Relaxed structures from a DFT study of atomic Co adsorbed on Co/Si-terminated CoSi(100) precovered with 13.7 Si per nm²

They can include metastable forms and reference structures, such as a clean host or a free molecule. Learned potentials proposed many of the starting structures, and made any amorphous part.

A slab (Co49Si64), relaxed in rev-vdW-DF2 with the first 48 atoms held:
113
Lattice="12.4992 0 0 -3.1248 9.3744 0 0 0 22.5" pbc="T T F"
Co 0 2.219 6
Co 6.25 2.219 6
Co 3.125 5.344 6
Co 9.374 5.344 6
Co 0 8.469 6
Co 6.25 8.469 6
Si 0.983 0 6.055
Si 7.232 0 6.055
Si 4.107 3.125 6.055
Si 10.357 3.125 6.055
Si 0.983 6.25 6.055
Si 7.232 6.25 6.055
Si 4.687 0.58 6.874
Si 10.937 0.58 6.874
Co 2.468 1.562 6.929
Co 8.718 1.562 6.929
Si 1.562 3.704 6.874
Si 7.812 3.704 6.874
Co -0.657 4.687 6.929
Co 5.593 4.687 6.929
Si -1.562 6.829 6.874
Si 4.687 6.829 6.874
Co 2.468 7.812 6.929
Co 8.718 7.812 6.929
Co 4.687 2.468 8.21
Co 10.937 2.468 8.21
Co 1.562 5.593 8.21
Co 7.812 5.593 8.21
Co -1.562 8.718 8.21
Co 4.687 8.718 8.21
Si 0.58 1.562 8.264
Si 6.829 1.562 8.264
Si 3.704 4.687 8.264
Si 9.954 4.687 8.264
Si 0.58 7.812 8.264
Si 6.829 7.812 8.264
Co 5.344 0 9.139
Co 11.594 0 9.139
Si 3.125 0.983 9.084
Si 9.374 0.983 9.084
Co 2.219 3.125 9.139
Co 8.469 3.125 9.139
Si 0 4.107 9.084
Si 6.25 4.107 9.084
Co -0.906 6.25 9.139
Co 5.344 6.25 9.139
Si 3.125 7.232 9.084
Si 9.374 7.232 9.084
Co 0.011 2.223 10.409
Co 6.259 2.215 10.415
Co 3.13 5.34 10.435
Co 9.369 5.332 10.429
Co 0.004 8.467 10.437
Co 6.244 8.461 10.426
Si 0.991 0.017 10.498
Si 7.234 0.01 10.508
Si 4.116 3.137 10.495
Si 10.356 3.127 10.476
Si 0.984 6.247 10.479
Si 7.23 6.239 10.473
Si 4.706 0.589 11.281
Si 10.944 0.577 11.263
Si 1.567 3.697 11.283
Si 7.802 3.675 11.3
Co -0.661 4.69 11.333
Si -1.571 6.84 11.3
Si 4.686 6.847 11.284
Co 2.494 7.804 11.329
Co 8.746 7.795 11.3
Co 2.458 1.592 11.364
Co 8.697 1.568 11.382
Co 5.6 4.698 11.353
Co 10.959 2.447 12.586
Co 4.707 2.464 12.625
Co 1.543 5.492 12.624
Co 7.804 5.496 12.647
Si 9.983 4.639 12.738
Si 0.574 7.78 12.71
Si 6.868 7.771 12.707
Co 4.728 8.742 12.716
Co -1.534 8.775 12.695
Si 0.602 1.615 12.806
Si 3.735 4.674 12.79
Si 6.849 1.579 12.858
Co 8.508 9.256 13.419
Si 3.23 0.899 13.461
Si 9.499 0.898 13.473
Si -0.043 4.036 13.522
Co -1.001 6.25 13.515
Co 5.327 6.304 13.514
Si 3.161 7.122 13.488
Si 9.344 7.119 13.453
Co 2.238 9.284 13.471
Si 6.177 4.053 13.58
Co 2.254 3.11 13.732
Co 8.483 3.108 13.692
Co 1.241 7.148 14.753
Si 2.106 5.111 14.936
Si 8.296 5.195 14.91
Si 0.668 0.045 15.046
Si 5.447 7.93 15.107
Si 6.774 0.085 15.28
Si -0.883 7.654 15.36
Si 7.457 9.248 15.509
Si 3.502 2.149 15.63
Si 9.771 2.133 15.621
Si 10.527 5.63 15.647
Si 1.204 2.28 15.741
Si 7.483 2.295 15.676
Si -0.837 3.547 15.722
Si 6.079 5.694 15.744
Si 1.326 9.252 15.653
Si 5.454 3.473 15.899

A slab (Co49Si64), relaxed in rev-vdW-DF2 with the first 48 atoms held:
113
Lattice="12.4992 0 0 -3.1248 9.3744 0 0 0 22.5" pbc="T T F"
Co 0 2.219 6
Co 6.25 2.219 6
Co 3.125 5.344 6
Co 9.374 5.344 6
Co 0 8.469 6
Co 6.25 8.469 6
Si 0.983 0 6.055
Si 7.232 0 6.055
Si 4.107 3.125 6.055
Si 10.357 3.125 6.055
Si 0.983 6.25 6.055
Si 7.232 6.25 6.055
Si 4.687 0.58 6.874
Si 10.937 0.58 6.874
Co 2.468 1.562 6.929
Co 8.718 1.562 6.929
Si 1.562 3.704 6.874
Si 7.812 3.704 6.874
Co -0.657 4.687 6.929
Co 5.593 4.687 6.929
Si -1.562 6.829 6.874
Si 4.687 6.829 6.874
Co 2.468 7.812 6.929
Co 8.718 7.812 6.929
Co 4.687 2.468 8.21
Co 10.937 2.468 8.21
Co 1.562 5.593 8.21
Co 7.812 5.593 8.21
Co -1.562 8.718 8.21
Co 4.687 8.718 8.21
Si 0.58 1.562 8.264
Si 6.829 1.562 8.264
Si 3.704 4.687 8.264
Si 9.954 4.687 8.264
Si 0.58 7.812 8.264
Si 6.829 7.812 8.264
Co 5.344 0 9.139
Co 11.594 0 9.139
Si 3.125 0.983 9.084
Si 9.374 0.983 9.084
Co 2.219 3.125 9.139
Co 8.469 3.125 9.139
Si 0 4.107 9.084
Si 6.25 4.107 9.084
Co -0.906 6.25 9.139
Co 5.344 6.25 9.139
Si 3.125 7.232 9.084
Si 9.374 7.232 9.084
Co 0.012 2.227 10.406
Co 6.258 2.214 10.405
Co 3.108 5.338 10.435
Co 9.378 5.334 10.437
Co 0.002 8.466 10.444
Co 6.253 8.454 10.414
Si 0.993 0.017 10.509
Si 7.236 0.013 10.487
Si 4.111 3.128 10.475
Si 10.361 3.139 10.479
Si 7.24 6.228 10.466
Si 0.975 6.252 10.501
Si 4.702 0.582 11.278
Si 10.936 0.588 11.255
Si 1.55 3.71 11.305
Si 7.805 3.659 11.303
Co 5.611 4.684 11.336
Si 4.679 6.832 11.279
Si -1.562 6.856 11.304
Co 2.49 7.798 11.346
Co 8.762 7.801 11.293
Co 2.438 1.595 11.377
Co 8.689 1.566 11.373
Co -0.648 4.707 11.361
Co 4.704 2.468 12.59
Co 10.946 2.462 12.575
Co 7.811 5.465 12.644
Si 6.885 7.745 12.647
Si 3.734 4.653 12.694
Co 1.54 5.521 12.705
Co 4.728 8.711 12.656
Co -1.527 8.776 12.744
Si 0.578 1.618 12.833
Si 9.973 4.619 12.77
Si 0.614 7.762 12.79
Si 6.839 1.553 12.864
Si 3.219 0.945 13.448
Co 8.472 9.278 13.403
Si 9.483 0.911 13.467
Co -0.987 6.279 13.513
Co 5.373 6.252 13.461
Si 9.312 7.126 13.453
Si 3.117 7.206 13.531
Co 2.196 9.298 13.482
Si 6.177 4.016 13.58
Si -0.058 4.055 13.588
Co 2.251 3.129 13.717
Co 8.442 3.06 13.754
Si 2.509 5.171 14.89
Si 8.255 5.238 14.946
Si 5.584 8.058 14.856
Si 0.479 0.133 15.154
Si -0.909 7.892 15.158
Si 7.441 9.344 15.547
Si 7.346 1.874 15.636
Si 3.413 2.261 15.624
Si 10.556 5.786 15.631
Co 3.932 6.752 15.577
Si 3.311 8.975 15.558
Si 0.992 9.321 15.552
Si 9.651 2.197 15.657
Si 1.113 2.393 15.728
Si 5.907 5.56 15.697
Si -0.93 3.639 15.808
Si 5.515 3.3 15.927

A slab (Co49Si64), relaxed in rev-vdW-DF2 with the first 48 atoms held:
113
Lattice="12.4992 0 0 -3.1248 9.3744 0 0 0 22.5" pbc="T T F"
Co 0 2.219 6
Co 6.25 2.219 6
Co 3.125 5.344 6
Co 9.374 5.344 6
Co 0 8.469 6
Co 6.25 8.469 6
Si 0.983 0 6.055
Si 7.232 0 6.055
Si 4.107 3.125 6.055
Si 10.357 3.125 6.055
Si 0.983 6.25 6.055
Si 7.232 6.25 6.055
Si 4.687 0.58 6.874
Si 10.937 0.58 6.874
Co 2.468 1.562 6.929
Co 8.718 1.562 6.929
Si 1.562 3.704 6.874
Si 7.812 3.704 6.874
Co -0.657 4.687 6.929
Co 5.593 4.687 6.929
Si -1.562 6.829 6.874
Si 4.687 6.829 6.874
Co 2.468 7.812 6.929
Co 8.718 7.812 6.929
Co 4.687 2.468 8.21
Co 10.937 2.468 8.21
Co 1.562 5.593 8.21
Co 7.812 5.593 8.21
Co -1.562 8.718 8.21
Co 4.687 8.718 8.21
Si 0.58 1.562 8.264
Si 6.829 1.562 8.264
Si 3.704 4.687 8.264
Si 9.954 4.687 8.264
Si 0.58 7.812 8.264
Si 6.829 7.812 8.264
Co 5.344 0 9.139
Co 11.594 0 9.139
Si 3.125 0.983 9.084
Si 9.374 0.983 9.084
Co 2.219 3.125 9.139
Co 8.469 3.125 9.139
Si 0 4.107 9.084
Si 6.25 4.107 9.084
Co -0.906 6.25 9.139
Co 5.344 6.25 9.139
Si 3.125 7.232 9.084
Si 9.374 7.232 9.084
Co 0.023 2.217 10.415
Co 6.258 2.217 10.422
Co 3.103 5.333 10.433
Co 9.386 5.335 10.423
Co -0.005 8.464 10.436
Co 6.243 8.452 10.427
Si 0.992 0.017 10.514
Si 7.234 0.011 10.492
Si 4.108 3.11 10.47
Si 10.374 3.134 10.473
Si 0.971 6.239 10.495
Si 7.243 6.252 10.464
Si 4.687 0.586 11.287
Si 10.938 0.579 11.26
Si 1.55 3.681 11.319
Si 7.846 3.692 11.277
Co 5.608 4.707 11.32
Si 4.68 6.844 11.296
Si -1.573 6.855 11.285
Co 2.483 7.812 11.324
Co 8.74 7.805 11.307
Co 2.458 1.572 11.406
Co 8.699 1.561 11.36
Co -0.64 4.69 11.351
Co 4.709 2.468 12.637
Co 10.973 2.458 12.57
Si 3.717 4.656 12.616
Co 7.837 5.545 12.633
Co 1.53 5.495 12.703
Si 6.838 7.737 12.74
Si 0.599 7.774 12.73
Co 4.716 8.71 12.708
Si 0.59 1.591 12.836
Si 6.858 1.551 12.837
Si 9.988 4.639 12.776
Co -1.525 8.769 12.753
Si 6.315 3.979 13.356
Co 8.445 9.258 13.422
Si 9.484 0.91 13.45
Co -0.953 6.277 13.455
Si 9.346 7.146 13.455
Si 3.081 7.19 13.455
Co 2.223 9.285 13.498
Si 3.234 0.915 13.561
Co 8.497 3.061 13.641
Si -0.089 4.063 13.63
Co 5.249 6.274 13.617
Co 2.294 3.091 13.791
Si 2.587 5.221 14.841
Si 4.481 3.377 14.916
Si 8.434 5.222 14.973
Si -0.887 7.813 15.144
Si 5.32 8.07 15.07
Si -2.724 9.358 15.217
Si 6.654 0.286 15.324
Co 6.379 4.49 15.434
Si 1.071 2.244 15.589
Si 9.694 2.173 15.616
Si -1.772 5.646 15.553
Si 1.133 9.104 15.571
Si 7.354 9.274 15.55
Si 7.427 2.569 15.858
Si -0.864 3.508 15.92
Si 4.689 5.808 16.011
Si 3.273 1.824 16.143

A slab (Co48Si64), relaxed in rev-vdW-DF2 with the first 48 atoms held:
112
Lattice="12.4992 0 0 -3.1248 9.3744 0 0 0 22.5" pbc="T T F"
Co 0 2.219 6
Co 6.25 2.219 6
Co 3.125 5.344 6
Co 9.374 5.344 6
Co 0 8.469 6
Co 6.25 8.469 6
Si 0.983 0 6.055
Si 7.232 0 6.055
Si 4.107 3.125 6.055
Si 10.357 3.125 6.055
Si 0.983 6.25 6.055
Si 7.232 6.25 6.055
Si 4.687 0.58 6.874
Si 10.937 0.58 6.874
Co 2.468 1.562 6.929
Co 8.718 1.562 6.929
Si 1.562 3.704 6.874
Si 7.812 3.704 6.874
Co -0.657 4.687 6.929
Co 5.593 4.687 6.929
Si -1.562 6.829 6.874
Si 4.687 6.829 6.874
Co 2.468 7.812 6.929
Co 8.718 7.812 6.929
Co 4.687 2.468 8.21
Co 10.937 2.468 8.21
Co 1.562 5.593 8.21
Co 7.812 5.593 8.21
Co -1.562 8.718 8.21
Co 4.687 8.718 8.21
Si 0.58 1.562 8.264
Si 6.829 1.562 8.264
Si 3.704 4.687 8.264
Si 9.954 4.687 8.264
Si 0.58 7.812 8.264
Si 6.829 7.812 8.264
Co 5.344 0 9.139
Co 11.594 0 9.139
Si 3.125 0.983 9.084
Si 9.374 0.983 9.084
Co 2.219 3.125 9.139
Co 8.469 3.125 9.139
Si 0 4.107 9.084
Si 6.25 4.107 9.084
Co -0.906 6.25 9.139
Co 5.344 6.25 9.139
Si 3.125 7.232 9.084
Si 9.374 7.232 9.084
Co 0.012 2.221 10.405
Co 6.268 2.221 10.406
Co 3.124 5.335 10.437
Co 9.372 5.336 10.434
Co -0.005 8.461 10.432
Co 6.244 8.456 10.428
Si 0.986 0.014 10.506
Si 7.237 0.012 10.505
Si 4.12 3.126 10.471
Si 10.363 3.135 10.481
Si 0.98 6.243 10.486
Si 7.231 6.24 10.479
Si 4.696 0.584 11.262
Si 10.94 0.588 11.262
Si 1.557 3.69 11.296
Si 7.809 3.68 11.305
Co -0.651 4.705 11.347
Si 4.681 6.846 11.297
Si -1.572 6.857 11.294
Co 2.491 7.808 11.31
Co 8.738 7.799 11.309
Co 2.448 1.576 11.363
Co 8.696 1.572 11.374
Co 5.606 4.699 11.354
Co 4.722 2.451 12.581
Co 10.963 2.464 12.587
Si 3.735 4.614 12.687
Co 1.523 5.502 12.652
Co 7.805 5.494 12.66
Si 0.611 7.762 12.733
Si 6.845 7.758 12.718
Co 4.72 8.743 12.724
Co -1.529 8.774 12.728
Si 0.593 1.608 12.842
Si 9.994 4.641 12.752
Si 6.855 1.588 12.859
Co 8.472 9.269 13.423
Si 3.24 0.92 13.451
Si 9.489 0.921 13.46
Co -0.961 6.298 13.497
Si 9.332 7.139 13.456
Si 3.083 7.181 13.461
Co 2.221 9.28 13.451
Si 6.187 4.037 13.589
Si -0.028 4.068 13.586
Co 5.287 6.286 13.551
Co 2.267 3.085 13.689
Co 8.478 3.109 13.723
Si 2.723 5.231 14.832
Si 8.38 5.23 14.92
Si -0.857 7.928 15.123
Si 5.423 7.912 15.148
Si 0.459 0.118 15.196
Si 3.548 9.371 15.27
Si 7.39 9.3 15.524
Si 9.73 2.203 15.617
Si 3.462 2.259 15.612
Si -1.86 5.793 15.631
Si 1.122 9.313 15.558
Si 7.428 2.219 15.691
Si 1.154 2.375 15.688
Si -0.87 3.635 15.806
Si 6.146 5.705 15.764
Si 5.463 3.502 15.914
